Relaxed surfaces of TiO2 (P42/mnm)

Miller indices refer to the conventional cell with roughly a = 4.6 Å, c = 3.0 Å. A slab's termination, or an adsorbate's site, needn't be the most stable one. Unless it was free, the lattice is the bulk crystal's, which may come from another functional.

A (100) slab (8 O and 4 Ti atoms), relaxed in RPBE:
12
Lattice="2.9797 0 0 0 4.688 0 0 0 23.5514" pbc="T T F"
O 1.49 4.02 7.27
Ti 0 4.485 8.272
O 1.49 1.023 9.084
O 0 3.286 9.663
Ti 1.49 2.168 10.535
O 0 1.427 11.458
O 1.49 3.771 12.093
Ti 0 4.512 13.016
O 1.49 0.942 13.889
O 0 3.367 14.467
Ti 1.49 2.141 15.279
O 0 1.676 16.282

A (100) slab with C added as an adsorbate (1 C, 16 O and 8 Ti atoms), relaxed in RPBE with the first 14 atoms held:
25
Lattice="2.9797 4.688 0 -2.9797 4.688 0 0 0 23.5514" pbc="T T F"
O -1.49 4.02 6.02
O 1.49 4.02 6.02
Ti 0 4.485 7.022
Ti 0 9.173 7.022
O -1.49 5.711 7.834
O 1.49 5.711 7.834
O 0 3.286 8.413
O 0 7.974 8.413
Ti -1.49 6.856 9.285
Ti 1.49 6.856 9.285
O 0 1.427 10.208
O 0 6.115 10.208
O -1.49 3.771 10.843
O 1.49 3.771 10.843
Ti 0.052 4.586 11.707
Ti 0.055 9.27 11.748
O 1.42 5.743 12.605
O -1.529 5.547 12.69
O 0.377 3.47 13.313
O -0.23 8.211 13.331
C 1.618 3.706 14.106
Ti 1.075 1.77 14.363
Ti 1.104 5.674 14.488
O -0.493 5.845 15.346
O -0.44 1.574 15.385

A (100) slab (16 O and 8 Ti atoms), relaxed in RPBE with the first 14 atoms held:
24
Lattice="2.9797 4.688 0 -2.9797 4.688 0 0 0 23.5514" pbc="T T F"
O -1.49 4.02 6.02
O 1.49 4.02 6.02
Ti 0 4.485 7.022
Ti 0 9.173 7.022
O -1.49 5.711 7.834
O 1.49 5.711 7.834
O 0 3.286 8.413
O 0 7.974 8.413
Ti -1.49 6.856 9.285
Ti 1.49 6.856 9.285
O 0 1.427 10.208
O 0 6.115 10.208
O -1.49 3.771 10.843
O 1.49 3.771 10.843
Ti 0.003 4.556 11.744
Ti -0.003 9.244 11.744
O 1.49 5.894 12.44
O -1.49 5.761 12.504
O 0.267 3.808 13.416
O -0.267 8.496 13.416
Ti -1.49 6.836 13.962
Ti 1.489 5.414 14.167
O 0.026 1.509 14.894
O -0.027 6.198 14.895
